Relaxed surfaces of MgTiO3 (R-3)

Miller indices refer to the conventional cell with roughly a = 5.1 Å, c = 13.9 Å. A slab's termination, or an adsorbate's site, needn't be the most stable one. Unless it was free, the lattice is the bulk crystal's, which may come from another functional.

A (21-34) slab (14 Mg, 42 O and 14 Ti atoms), relaxed in r2SCAN:
70
Lattice="5.4693 0 0 -0.7997 12.5289 0 0 0 25.8703" pbc="T T F"
O 3.553 10.568 7.388
O 4.438 0.987 7.567
O 0.181 3.979 8.211
Mg 4.248 2.706 8.406
O 2.939 4.194 8.511
Ti 3.751 12.075 8.481
Mg 4.409 5.554 8.633
Ti 3.461 9.174 8.591
O 0.796 6.393 8.797
O 3.528 7.329 8.977
O 1.769 9.242 9.215
Ti 1.423 4.495 9.398
O 4.498 10.052 9.737
O 2.343 12.202 9.671
O 0.392 0.072 9.935
Ti 1.635 7.385 9.988
Mg 0.882 10.851 9.964
Mg 2.021 1.282 10.283
O 3.992 2.152 10.368
O 4.862 4.974 10.617
O 1.224 3.04 10.671
O 2.217 5.819 10.9
O 0.262 7.901 11.224
Ti 4.525 0.418 11.345
Mg 4.124 6.665 11.353
Ti 4.896 3.427 11.505
O 2.861 8.284 11.633
Mg 4.417 9.551 11.648
O 0.886 10.437 11.9
O 2.644 0.687 12.131
O 3.628 11.328 12.269
O -0.051 1.469 12.51
Ti 1.436 8.632 12.726
O 3.423 3.675 12.767
Mg 2.073 5.297 12.862
Mg 1.861 2.41 13.008
O 0.512 4.032 13.104
Ti 1.698 11.604 13.144
O 3.986 6.238 13.36
O -0.494 8.908 13.601
O 1.29 7.02 13.739
O 2.249 9.799 13.97
Mg 4.187 10.685 14.222
O 0.274 11.952 14.238
Ti 4.508 4.28 14.366
Mg 5.28 1.042 14.517
Ti 4.878 7.289 14.525
O 2.873 12.335 14.646
O 1.717 1.888 14.971
O 2.711 4.667 15.199
O 4.541 2.733 15.253
O -0.058 5.555 15.502
Mg 1.913 6.425 15.588
Ti 2.299 0.322 15.883
O 3.543 7.635 15.935
Mg 2.252 9.385 15.906
O 4.106 10.184 16.133
O 0.791 8.034 16.199
Ti 2.512 3.212 16.472
O 1.365 10.994 16.655
O 0.406 0.378 16.893
O 3.139 1.314 17.073
Mg 4.995 2.153 17.237
Ti -0.326 11.062 17.279
O 0.995 3.513 17.359
Ti 4.853 8.16 17.39
Mg -0.314 5.001 17.464
O 3.754 3.728 17.66
O 4.965 6.72 18.304
O -0.418 9.668 18.482

A (20-25) slab (12 Mg, 36 O and 12 Ti atoms), relaxed in r2SCAN:
60
Lattice="5.0537 0 0 -2.5269 11.7818 0 0 0 25.671" pbc="T T F"
O -0.859 9.345 7.421
O 0.953 0.227 7.456
Ti -0.245 10.816 8.136
Mg 2.52 8.675 8.164
O 3.323 0.999 8.294
O 1.571 10.285 8.712
Ti 4.905 0.338 8.834
O 1.201 7.244 9.004
Mg 2.417 2.439 9.217
O 1.898 4.441 9.165
O 0.583 1.962 9.698
O -1.072 10.918 9.778
Ti 2.443 6.017 9.874
O -1.63 8.02 9.866
Mg 0.12 3.899 10.001
O -0.807 5.608 10.329
Ti 0.014 7.492 10.456
Mg 2.501 9.825 10.713
O 4.295 0.036 10.937
O 3.497 2.84 10.874
O 0.7 9.042 11.26
O 1.548 6.24 11.422
Mg -0.044 11.131 11.498
Ti -0.022 1.566 11.612
O 0.852 3.543 11.856
O 1.665 1.082 12.247
Ti 2.529 3 12.475
Mg -0.016 5.244 12.498
O -0.706 7.199 12.487
O -1.527 9.963 12.461
O 4.054 1.819 13.21
O 3.233 4.582 13.184
Mg 2.543 6.538 13.173
Ti -0.002 8.782 13.196
O 0.862 10.7 13.424
O 1.675 8.239 13.815
Ti 2.549 10.215 14.058
Mg 2.571 0.651 14.173
O 0.979 5.542 14.249
O 1.827 2.739 14.411
O -1.768 11.746 14.734
O -0.97 8.941 14.797
Mg 0.025 1.957 14.958
Ti 2.512 4.29 15.215
O 3.334 6.173 15.342
Mg 2.407 7.883 15.67
O 4.157 3.761 15.805
Ti 0.084 5.765 15.797
O 3.599 0.864 15.893
O 1.944 9.819 15.973
O 0.629 7.341 16.506
Mg 0.11 9.342 16.454
O 1.326 4.538 16.667
Ti -2.378 11.444 16.837
O 0.956 1.497 16.959
O -0.796 10.783 17.377
Ti 2.772 0.966 17.535
Mg 0.007 3.107 17.507
O 1.574 11.555 18.215
O 3.386 2.437 18.25

A (1 0 -1 10) slab (16 Mg, 48 O and 16 Ti atoms), relaxed in r2SCAN:
80
Lattice="5.0537 0 0 0 15.3047 0 0 0 26.4839" pbc="T T F"
O 3.621 14.807 7.476
O 0.901 0.611 7.66
Mg 0.044 2.311 7.886
O 3.222 2.291 8.217
Ti 2.541 0.544 8.46
O 0.939 3.828 8.638
Ti 4.975 14.396 8.713
O 3.407 4.982 8.993
O 4.485 12.648 9.068
Mg 2.532 6.632 9.327
O 0.642 6.624 9.53
O 1.72 14.307 9.488
Ti 2.526 3.314 9.82
Ti 0.006 4.904 9.808
O 4.111 0.171 9.912
O 3.451 8.156 10.015
Mg 2.697 12.701 10.021
O 1.784 1.627 10.245
Mg 5.003 11.065 10.217
O 0.845 9.33 10.397
O 4.18 3.259 10.759
O 3.162 10.898 10.866
O 1.556 4.446 11.097
Mg 5.052 1.479 11.193
Ti 5.005 7.604 11.216
Ti 2.47 9.16 11.201
Mg 2.502 15.237 11.294
O 1.024 12.264 11.379
O 4.287 5.894 11.572
O 3.387 13.42 11.77
O 1.654 7.48 12.067
O 0.696 15.022 12.212
Mg 2.488 5.643 12.518
O 4.079 8.639 12.506
Ti 0.019 13.326 12.54
O 3.504 1.115 12.614
Mg 5.045 4.127 12.574
Ti 2.531 11.727 12.729
O 0.827 2.287 13
O 1.837 10.032 13.004
O 3.217 3.89 13.48
O 4.226 11.635 13.483
Ti 2.523 2.194 13.755
Ti 5.034 0.596 13.944
Mg 0.009 9.795 13.91
O 1.55 12.807 13.87
O 0.975 5.283 13.978
Mg 2.566 8.278 13.966
O 4.358 14.204 14.272
O 3.4 6.442 14.417
O 1.667 0.502 14.714
O 0.767 8.027 14.912
O 4.03 1.658 15.105
Mg 2.551 13.989 15.19
Ti 2.584 4.761 15.283
Ti 0.049 6.318 15.268
Mg 0.002 12.443 15.291
O 3.498 9.475 15.387
O 1.891 3.024 15.617
O 0.873 10.662 15.725
O 4.208 4.592 16.087
O 3.27 12.294 16.239
Mg 0.051 2.856 16.267
Mg 2.357 1.22 16.463
O 1.602 5.766 16.469
O 0.943 13.751 16.572
Ti 5.048 9.018 16.676
Ti 2.527 10.608 16.664
O 4.412 7.298 16.954
O 3.333 14.919 16.996
Mg 2.522 7.29 17.157
O 0.569 1.274 17.416
O 1.646 8.94 17.491
O 4.115 10.094 17.846
Ti 0.079 14.83 17.771
Ti 2.513 13.378 18.024
O 1.832 11.631 18.267
Mg 5.01 11.611 18.598
O 4.153 13.311 18.824
O 1.433 14.419 19.008

A (11-20) slab (10 Mg, 30 O and 10 Ti atoms), relaxed in r2SCAN:
50
Lattice="5.4693 0 0 0.7997 7.4037 0 0 0 26.7747" pbc="T T F"
O 0.584 1.993 7.387
O 3.974 4.515 7.59
O 2.534 6.667 7.748
Mg 4.4 2.66 8.241
Ti 1.649 1.02 8.355
Mg 2.036 4.724 8.351
Ti 4.307 6.104 8.409
O 3.649 0.724 8.679
O 2.264 2.912 9.223
O 5.929 5.575 9.29
O 0.889 0.788 10.047
O 3.408 5.556 9.971
O 4.98 3.038 10.174
Mg 4.397 1.067 10.727
Ti 1.468 2.608 10.849
Ti 4.884 4.726 10.917
Mg 1.778 6.348 10.878
O 1.282 4.364 11.565
O 5.326 6.638 11.694
O 2.865 1.87 11.826
O 0.304 1.797 12.42
O 4.059 4.476 12.551
O 2.631 6.739 12.695
Ti 1.683 1.05 13.389
Mg 4.162 2.599 13.368
Mg 2.107 4.805 13.407
Ti 4.586 6.354 13.386
O 3.638 0.665 14.08
O 2.21 2.928 14.223
O 5.965 5.607 14.355
O 3.404 5.534 14.949
O 0.943 0.766 15.081
O 4.987 3.039 15.21
Mg 4.491 1.056 15.897
Ti 1.385 2.677 15.858
Ti 4.801 4.795 15.926
Mg 1.872 6.337 16.048
O 1.289 4.366 16.601
O 5.38 6.616 16.727
O 2.861 1.848 16.803
O 0.34 1.828 17.485
O 4.005 4.491 17.552
O 2.62 6.68 18.095
Ti 1.962 1.3 18.366
Mg 4.233 2.68 18.423
Ti 4.62 6.384 18.419
Mg 1.869 4.744 18.534
O 3.735 0.736 19.027
O 2.295 2.889 19.184
O 5.685 5.41 19.388

A (2-1-19) slab (16 Mg, 48 O and 16 Ti atoms), relaxed in r2SCAN:
80
Lattice="8.7533 0 0 -1.4589 8.8806 0 0 0 26.2405" pbc="T T F"
O 6.438 6.875 7.368
O -0.012 4.473 8.21
O 5.876 4.121 8.34
Ti 7.16 5.403 8.272
O 5.854 0.149 8.49
Mg 0.023 2.54 8.464
O 3.235 0.385 8.747
Ti 5.906 7.973 8.745
O 8.555 0.568 8.761
Mg 5.76 2.101 8.966
Ti 2.909 7.872 9.466
O 1.664 6.56 9.621
O 4.504 6.721 9.59
Mg 4.532 4.724 9.705
O 1.46 2.537 9.765
O 7.159 6.526 9.755
O 7.433 2.5 10.004
Mg 1.351 4.582 9.967
O 4.255 2.677 10.062
Ti 2.851 1.372 10.168
Ti -0.103 0.963 10.716
Mg 0.065 6.926 10.868
O 1.52 0.079 11.033
O 5.911 8.604 10.953
O 2.792 8.785 11.044
O 3.065 4.696 11.215
O 5.777 4.539 11.286
O -0.089 4.8 11.337
Mg 5.874 6.578 11.42
Ti 7.348 3.553 11.586
Ti 4.372 3.146 12.065
Mg 5.842 0.138 12.247
O 2.992 1.934 12.246
O -0.185 2.071 12.274
O 5.899 2.168 12.398
O 1.378 6.693 12.563
O 7.503 6.835 12.65
O 4.276 6.915 12.682
Mg 1.485 8.743 12.739
Ti 2.906 5.623 12.8
Ti 0.012 5.414 13.441
Mg 1.433 2.294 13.502
O 7.395 4.122 13.559
O 4.168 4.203 13.591
O 1.54 4.344 13.678
O 5.772 8.87 13.842
O 4.562 0.086 13.967
O 1.384 0.223 13.995
Mg 7.288 2.019 13.993
Ti 7.299 7.892 14.176
Ti 4.323 7.485 14.654
Mg 5.797 4.459 14.82
O 3.007 6.237 14.903
O -0.148 6.342 15.025
O 5.894 6.498 14.954
O 2.856 2.078 15.208
O 0.126 2.253 15.196
O 5.76 2.434 15.288
Mg 2.853 4.112 15.373
Ti 4.479 1.194 15.524
Ti 1.526 0.785 16.072
O -1.337 8.361 16.178
O 4.238 8.538 16.237
Mg 1.566 6.455 16.274
O 4.512 4.512 16.485
Mg 7.139 6.314 16.535
O 1.457 8.5 16.476
O 1.253 4.478 16.62
O 7.167 4.316 16.651
Ti 0.009 3.165 16.775
Mg 7.37 0.056 17.274
O 4.575 1.589 17.48
O 1.142 1.772 17.493
Ti 5.765 3.065 17.495
O 7.276 2.008 17.751
Mg 2.895 8.498 17.777
O 5.795 6.916 17.9
Ti 4.511 5.635 17.969
O 2.93 6.565 18.03
O 5.233 4.162 18.873

A (10-12) slab (18 Mg, 54 O and 18 Ti atoms), relaxed in r2SCAN:
90
Lattice="5.0537 0 0 0 16.408 0 0 0 27.2192" pbc="T T F"
O 1.642 7.588 7.367
O 0.941 10.225 7.699
Mg 5.03 6.845 8.061
Ti 2.266 8.959 8.249
O 4.272 2.705 8.559
O 3.317 10.89 8.592
O 3.671 5.417 8.767
O 4.075 8.379 8.764
Ti 4.89 10.164 9.074
Mg 2.579 1.984 9.228
Ti 4.918 4.053 9.455
O 0.872 6.05 9.694
Mg 2.403 12.182 9.678
O 1.896 14.161 9.815
O 1.222 0.537 9.926
O 1.675 3.571 9.883
O 1.436 8.887 9.894
O 0.576 11.663 10.129
Ti 2.508 5.44 10.227
Mg 0.12 13.539 10.604
Mg 5.013 7.685 10.728
Ti 2.456 15.643 10.683
O 3.445 1.224 10.872
O 4.033 4.093 11.041
O 4.268 9.637 11.144
O 4.254 15.194 11.095
O 3.206 6.888 11.217
Ti 0.039 0.643 11.409
O 3.478 12.409 11.374
Mg 2.468 8.874 11.633
Mg 2.533 2.938 11.876
Ti 5.014 11.066 11.981
O 1.815 4.912 12.207
O 1.552 15.721 12.24
O 0.725 2.119 12.324
O 0.838 13.003 12.422
O 0.971 7.661 12.503
O 1.642 10.517 12.581
Mg 0.004 4.198 12.792
Ti 2.516 12.392 12.975
Ti 2.529 6.383 13.112
Mg 5.03 14.627 13.215
O 4.361 0.169 13.381
O 3.381 8.275 13.52
O 3.552 2.917 13.622
O 4.028 11.156 13.597
O 4.199 5.798 13.699
O 3.22 13.904 13.838
Mg 2.551 15.855 14.004
Ti 5.052 7.69 14.107
Ti 0.011 1.681 14.244
Mg 2.523 9.875 14.427
O 0.884 3.556 14.638
O 1.556 6.412 14.716
O 1.688 1.07 14.798
O 1.802 11.954 14.895
O 0.712 9.161 15.012
O 0.975 14.761 14.979
Ti 2.567 3.007 15.238
Mg 5.048 11.135 15.343
Mg 0.059 5.2 15.586
O 4.103 1.665 15.845
Ti 2.488 13.431 15.81
O 4.375 7.185 16.002
O 3.313 4.436 16.075
O 3.326 15.287 16.124
O 3.548 9.981 16.178
O 4.136 12.849 16.347
Mg 2.568 6.388 16.491
Ti 0.071 14.838 16.537
Mg 2.407 0.534 16.616
Ti 0.019 8.633 16.992
O 1.951 2.41 17.09
O 1.091 5.186 17.325
O 0.852 10.502 17.336
O 1.305 13.536 17.293
O 0.63 16.32 17.404
Mg 0.124 1.891 17.541
O 1.655 8.023 17.525
Ti 2.663 10.02 17.764
Mg 5.001 12.089 17.991
Ti 2.69 3.91 18.145
O 3.505 5.694 18.455
O 3.91 8.656 18.452
O 4.263 3.183 18.627
O 3.308 11.368 18.66
Ti 0.261 5.115 18.97
Mg 2.551 7.229 19.158
O 1.586 3.848 19.52
O 0.884 6.485 19.852

A (3-1-27) slab (18 Mg, 54 O and 18 Ti atoms), relaxed in r2SCAN:
90
Lattice="8.9997 0 0 0.933 8.9512 0 0 0 26.0865" pbc="T T F"
O 6.48 6.818 7.376
O 8.753 5.149 7.505
Mg 4.591 6.593 7.602
O 6.917 3.157 7.704
Ti 6.936 5.067 7.949
O 4.946 4.773 8.016
Ti 5.029 2.743 8.242
O 5.398 0.957 8.416
O 3.245 2.871 8.455
Mg 7.324 8.166 8.532
O 0.784 0.687 8.746
Mg 8.32 2.152 8.736
O 3.858 7.824 8.832
O 2.193 5.881 8.866
Ti 9.47 5.331 9.132
O 9.088 7.357 9.282
Ti 1.924 7.93 9.286
O 0.537 3.469 9.644
Mg 3.535 4.566 9.651
O 7.352 5.322 9.706
Mg 2.079 1.959 9.752
O 7.357 1.096 10.113
O 5.295 2.994 10.094
O 6.408 8.045 10.332
Ti 5.342 1.126 10.525
Ti 4.568 7.665 10.574
O 3.514 0.805 10.74
O 4.668 5.849 10.843
O 2.524 7.88 11.015
Mg 7.911 6.891 11.127
Mg 6.258 4.425 11.169
O 2.633 3.571 11.252
O 9.504 5.523 11.291
O 0.791 1.625 11.556
Ti 0.542 3.699 11.682
Ti 8.014 1.139 11.813
O 7.76 3.243 11.959
O 8.97 8.259 12.213
O 5.937 1.239 12.27
Mg 2.217 0.453 12.391
Mg 1.552 6.83 12.463
O 6.815 5.949 12.612
O 4.687 7.867 12.596
O 5.027 4.025 12.839
Ti 3.198 3.586 12.978
Ti 4.829 6.052 13.109
O 3.001 5.614 13.247
O 3.341 1.772 13.491
O 1.213 3.69 13.475
Mg 6.476 2.809 13.624
Mg 4.877 0.234 13.695
O 2.091 8.399 13.816
O 8.057 1.379 13.873
O 9.267 6.396 14.128
Ti 9.013 8.499 14.274
Ti 7.486 5.939 14.404
O 7.237 8.013 14.53
O 7.523 4.116 14.796
O 5.395 6.067 14.835
Mg 1.77 5.213 14.918
Mg 9.117 2.747 14.959
O 5.503 1.758 15.071
O 3.36 3.789 15.243
O 4.514 8.833 15.346
Ti 3.46 1.974 15.512
Ti 2.686 8.512 15.562
O 1.62 1.593 15.755
O 2.732 6.644 15.992
O 9.67 8.543 15.973
Mg 5.948 7.679 16.335
O 0.676 4.317 16.381
Mg 4.493 5.073 16.436
O 7.49 6.17 16.442
Ti 6.104 1.709 16.801
O 7.939 2.282 16.805
Ti 7.557 4.307 16.955
O 5.834 3.758 17.221
O 6.31 0 17.341
O 4.169 1.814 17.255
Mg 8.707 7.486 17.35
Mg 0.704 1.472 17.554
O 4.783 6.767 17.631
O 2.629 8.681 17.671
Ti 2.999 6.895 17.844
Ti 1.091 4.571 18.138
O 3.082 4.865 18.071
O 1.11 6.481 18.383
Mg 3.437 3.046 18.484
O 8.274 4.489 18.582
O 1.548 2.821 18.71

A (11-29) slab (16 Mg, 48 O and 16 Ti atoms), relaxed in r2SCAN:
80
Lattice="8.7533 0 0 -1.4589 8.8806 0 0 0 25.5183" pbc="T T F"
O 4.655 6.855 7.17
O 6.016 1.437 7.481
O 7.386 6.107 7.588
Mg 4.513 2.598 8.032
Ti 4.373 8.511 7.969
Ti 5.787 6.043 8.377
Mg 7.195 2.945 8.494
O 0.069 4.031 8.572
O 5.617 4.121 8.55
O 2.999 3.651 8.766
O 2.862 8.337 8.86
Ti -0.17 6.248 9.041
O 0.103 8.029 8.976
O 5.767 8.027 9.077
Mg 0.035 0.269 9.469
Ti 1.429 3.737 9.704
Mg 2.889 0.555 9.798
O 1.273 1.801 10.014
O 4.488 1.96 9.962
O 7.377 1.737 10.086
O 1.381 5.702 10.104
O 4.484 5.91 10.112
O 7.165 6.039 10.156
Ti 4.318 4.074 10.351
Mg 2.851 7.052 10.455
Mg 5.778 7.347 11.087
Ti 5.859 1.591 11.172
O 2.859 3.867 11.427
O 4.194 8.616 11.372
O -1.415 8.697 11.416
O 5.736 3.625 11.523
O 0.166 3.74 11.477
O 1.531 8.4 11.478
Ti 0.065 1.916 11.724
Mg 7.286 4.909 11.845
Mg 1.447 5.185 12.302
O 2.991 6.499 12.588
Ti -0.014 8.238 12.556
O 7.238 1.752 12.728
O -0.166 6.394 12.685
O 4.543 1.594 12.833
O 5.892 6.235 12.79
O 1.386 1.489 12.93
Ti 2.931 8.63 12.963
Mg 2.93 2.803 13.216
Mg 5.844 3.079 13.673
Ti 4.312 6.072 13.794
O 4.211 4.248 14.042
O 7.394 4.363 13.995
O 1.387 8.469 14.04
O 1.517 4.121 14.092
O 4.333 8.172 14.102
O -1.276 8.252 14.146
Ti 7.271 6.397 14.346
Mg 7.352 0.641 14.431
Mg 1.526 0.936 15.063
Ti 0.058 3.914 15.168
O 5.965 1.949 15.362
O -0.107 2.078 15.406
O 2.995 2.286 15.415
O 5.753 6.251 15.432
O 3.104 6.187 15.504
O -0.111 6.028 15.557
Mg 1.487 7.433 15.721
Ti 2.948 4.251 15.815
Mg 4.342 7.719 16.049
O 5.904 8.841 16.442
Ti 4.546 1.74 16.477
O 2.814 8.84 16.542
O 0.056 8.532 16.658
O 1.377 4.337 16.752
O 4.307 3.956 16.946
O 7.513 3.867 16.968
Mg 5.935 5.043 17.024
Ti 7.343 1.945 17.141
Mg -0.136 5.39 17.486
Ti 7.298 8.357 17.549
O 5.744 1.881 17.93
O 7.114 6.551 18.038
O 8.475 1.133 18.348
